Relaxed structures: ZrNiB4

In ZrNiB4, every Zr atom was replaced by Ti, Nb or Ta. Each began in the structure of ZrNiB4, and the atoms and the lattice relaxed within its symmetry.

TiNiB4 (Cmmm), relaxed in r2SCAN:
{"group": "Cmmm", "cell": {"a": 7.045, "b": 8.964, "c": 3.107}, "sites": [["B", "4h", 0.1188, 0, 0.5], ["B", "4j", 0, 0.4022, 0.5], ["B", "8q", 0.2264, 0.3403, 0.5], ["Ni", "4g", 0.1785, 0.5, 0], ["Ti", "4i", 0, 0.1942, 0]]}

NbNiB4 (Cmmm), relaxed in r2SCAN:
{"group": "Cmmm", "cell": {"a": 7.09, "b": 9.032, "c": 3.159}, "sites": [["B", "4h", 0.1203, 0, 0.5], ["B", "4j", 0, 0.4023, 0.5], ["B", "8q", 0.2243, 0.3396, 0.5], ["Nb", "4i", 0, 0.1932, 0], ["Ni", "4g", 0.1814, 0.5, 0]]}

TaNiB4 (Cmmm), relaxed in r2SCAN:
{"group": "Cmmm", "cell": {"a": 7.073, "b": 9.003, "c": 3.156}, "sites": [["B", "4h", 0.1198, 0, 0.5], ["B", "4j", 0, 0.4023, 0.5], ["B", "8q", 0.2239, 0.3392, 0.5], ["Ni", "4g", 0.1829, 0.5, 0], ["Ta", "4i", 0, 0.193, 0]]}

NbNiB4 (Cmmm), held on the lattice of ZrNiB4, relaxed in PBEsol:
{"group": "Cmmm", "cell": {"a": 7.108, "b": 9.09, "c": 3.24}, "sites": [["B", "4h", 0.1206, 0, 0.5], ["B", "4j", 0, 0.4026, 0.5], ["B", "8q", 0.2251, 0.3402, 0.5], ["Nb", "4i", 0, 0.1945, 0], ["Ni", "4g", 0.1823, 0.5, 0]]}

NbNiB4 (Cmmm), held on the lattice of ZrNiB4, relaxed in r2SCAN:
{"group": "Cmmm", "cell": {"a": 7.127, "b": 9.121, "c": 3.272}, "sites": [["B", "4h", 0.1208, 0, 0.5], ["B", "4j", 0, 0.4025, 0.5], ["B", "8q", 0.2241, 0.3398, 0.5], ["Nb", "4i", 0, 0.193, 0], ["Ni", "4g", 0.1825, 0.5, 0]]}
